Relaxed structures: Pnma GdScO3(100) on F-43m BP(110)

1 cell of GdScO3(100) on 3 of BP(110), with [001] along [1-1-2]; the film is strained by +1.7% and −0.9% in the plane and −0.2% along its normal. The learned potential PET-MAD placed the film on the substrate, for up to three pairs of terminations. DFT then relaxed up to 6 Å on each side of the interface, with the rest of the substrate held and the rest of the film rigid, and the same atoms of each slab alone.

The interface (42 B, 14 Gd, 42 O, 42 P and 14 Sc atoms), relaxed in r2SCAN+rVV10:
154
Lattice="3.201 4.527 0 -6.4021 4.527 0 0 0 56" pbc="T T F"
P 0 1.087 7.386
P -3.201 5.614 7.386
P 0 5.614 7.386
B -1.599 2.029 7.856
B -4.801 6.556 7.856
B -1.599 6.556 7.856
B 0 0.004 9.104
P -4.801 3.427 9.127
P -1.6 3.427 9.127
P 1.601 3.427 9.127
B -3.201 4.531 9.104
B 0 4.531 9.104
P 0.001 1.128 10.724
B -1.599 2.262 10.737
P -3.2 5.655 10.724
P 0.001 5.655 10.724
B -4.801 6.789 10.737
B -1.6 6.789 10.737
B 0 0 12.331
P -4.802 3.395 12.331
P -1.601 3.395 12.331
P 1.601 3.395 12.331
B -3.201 4.527 12.331
B 0 4.527 12.331
P 0 1.132 13.931
B -1.6 2.264 13.931
B 1.6 2.263 13.931
P -3.201 5.659 13.931
P 0 5.659 13.931
B -1.601 6.79 13.931
B 0 0 15.532
P -4.802 3.395 15.532
P -1.601 3.395 15.532
P 1.601 3.395 15.532
B -3.201 4.527 15.532
B 0 4.527 15.532
P 0 1.132 17.132
B -1.6 2.264 17.132
B 1.6 2.263 17.132
P -3.201 5.659 17.132
P 0 5.659 17.132
B -1.601 6.79 17.132
B 0 0 18.733
P -4.802 3.395 18.733
P -1.601 3.395 18.733
P 1.601 3.395 18.733
B -3.201 4.527 18.733
B 0 4.527 18.733
P 0 1.132 20.333
B -1.6 2.264 20.333
B 1.6 2.263 20.333
P -3.201 5.659 20.333
P 0 5.659 20.333
B -1.601 6.79 20.333
B 0 0 21.934
P -4.802 3.395 21.934
P -1.601 3.395 21.934
P 1.601 3.395 21.934
B -3.201 4.527 21.934
B 0 4.527 21.934
P 0.002 1.132 23.544
B -1.6 2.263 23.535
B 1.601 2.269 23.543
P -3.203 5.663 23.53
P 0 5.656 23.545
B -1.601 6.788 23.523
P -1.6 3.389 25.138
B -3.205 4.511 25.117
P -1.602 7.917 25.114
P 1.602 3.404 25.151
B -6.397 4.532 25.154
B 0 4.517 25.153
B -1.603 2.228 26.71
P -3.216 5.708 26.715
B -1.583 6.753 26.675
P 0.01 1.144 26.769
B 1.588 2.3 26.765
P 0.005 5.633 26.767
B -3.214 4.294 27.963
P -1.621 3.337 28.339
P -1.63 7.872 28.265
P 1.632 3.38 28.43
B -6.363 4.561 28.393
B -0.025 4.572 28.453
O 0.215 0.708 29.68
O -0.146 5.31 29.738
Sc -4.751 6.211 30.734
Sc -1.347 3.908 30.861
Gd -1.164 7.172 30.928
O -3.368 4.646 30.967
Gd 1.726 4.911 31.125
O 0.395 3.13 31.414
O -3.25 7.365 31.793
O -2.109 2.432 32.109
O -1.112 5.334 32.248
O -5.469 5.464 32.604
Gd -3.113 5.127 33.311
O 1.432 4.516 33.441
Sc 0.134 6.061 33.74
Sc -3.037 8.424 33.655
Gd 0.187 2.666 33.84
O -4.255 3.261 33.873
O -3.693 6.769 34.723
O -1.317 5.122 34.854
O 0.33 0.555 35.359
O -1.973 2.214 35.356
Gd -1.508 7.205 36.135
O 0.578 3.345 36.181
Sc -1.448 3.895 36.486
Sc -4.648 6.159 36.486
O -3.471 4.447 36.789
Gd 1.816 5.11 36.834
O -0.922 5.575 37.616
O -3.221 7.234 37.612
O 0.679 1.05 38.218
O -1.622 2.709 38.224
O 1.332 4.448 39.045
Gd -2.984 5.112 39.002
Sc 0.154 6.158 39.348
Sc -3.045 8.422 39.348
Gd 0.091 2.679 39.698
O -4.223 3.345 39.652
O -1.272 5.082 40.476
O -3.568 6.742 40.481
O 0.33 0.555 41.085
O -1.973 2.214 41.082
O 0.578 3.345 41.907
Gd -1.508 7.205 41.862
Sc -1.448 3.895 42.213
Sc -4.648 6.159 42.213
O -3.471 4.447 42.515
Gd 1.816 5.11 42.56
O -0.922 5.575 43.343
O -3.221 7.234 43.338
O 0.681 1.041 43.905
O -1.654 2.683 43.903
Gd -2.99 5.108 44.68
O 1.352 4.458 44.824
Sc 0.15 6.193 45.063
Sc -3.01 8.433 45.063
Gd 0.064 2.64 45.409
O -4.222 3.364 45.427
O -1.253 5.027 46.079
O -3.646 6.72 46.076
O 0.399 0.634 46.742
O -1.936 2.283 46.744
O 0.463 3.201 47.642
Gd -1.388 7.372 47.7
Sc -1.429 4.122 47.828
Sc -4.439 6.249 47.825
Gd 1.694 4.939 47.971
O -3.387 4.546 48.256
O -0.395 5.624 48.67
O -3.366 7.724 48.668

The strained slab of Pnma GdScO3(100) alone (14 Gd, 42 O and 14 Sc atoms), relaxed in r2SCAN+rVV10:
70
Lattice="3.201 4.527 0 -6.4021 4.527 0 0 0 32" pbc="T T F"
O -2.429 2.181 6.627
O -5.868 4.612 6.625
O 0.543 3.242 7.07
Gd -1.335 7.377 7.315
Sc -1.405 3.674 7.481
Sc -4.803 6.075 7.482
O -3.284 4.62 7.624
Gd 1.762 4.963 7.649
O -0.886 5.483 8.58
O -3.272 7.167 8.579
O -1.624 2.758 9.233
O -5.602 5.563 9.23
O 1.387 4.438 9.937
Gd -2.919 5.131 9.911
Sc 0.198 6.114 10.272
Sc -3.04 8.399 10.272
O -4.219 3.301 10.467
Gd 0.141 2.672 10.658
O -1.185 5.08 11.433
O -3.556 6.744 11.428
O 0.371 0.544 12.012
O -1.931 2.203 12.009
O 0.62 3.334 12.834
Gd -1.467 7.194 12.789
Sc -1.407 3.884 13.14
Sc -4.606 6.148 13.14
O -3.429 4.436 13.442
Gd 1.857 5.099 13.487
O -0.881 5.564 14.27
O -3.18 7.223 14.266
O 0.72 1.039 14.871
O -1.581 2.698 14.877
O 1.374 4.437 15.699
Gd -2.943 5.102 15.655
Sc 0.196 6.147 16.001
Sc -3.003 8.412 16.001
O -4.181 3.334 16.305
Gd 0.132 2.668 16.351
O -1.23 5.071 17.129
O -3.527 6.731 17.134
O 0.371 0.544 17.738
O -1.931 2.203 17.735
Gd -1.467 7.194 18.515
O 0.62 3.334 18.561
Sc -1.407 3.884 18.866
Sc -4.606 6.148 18.866
O -3.429 4.436 19.169
Gd 1.857 5.099 19.213
O -0.881 5.564 19.996
O -3.18 7.223 19.992
O 0.723 1.03 20.559
O -1.613 2.673 20.557
Gd -2.949 5.097 21.333
O 1.393 4.447 21.477
Sc 0.191 6.182 21.716
Sc -2.968 8.422 21.716
Gd 0.105 2.629 22.062
O -4.181 3.353 22.08
O -1.212 5.016 22.732
O -3.605 6.709 22.729
O 0.441 0.623 23.396
O -1.895 2.272 23.397
O 0.504 3.19 24.295
Gd -1.347 7.361 24.354
Sc -1.388 4.111 24.482
Sc -4.397 6.239 24.479
Gd 1.735 4.928 24.624
O -3.345 4.535 24.909
O -0.354 5.613 25.323
O -3.325 7.713 25.322
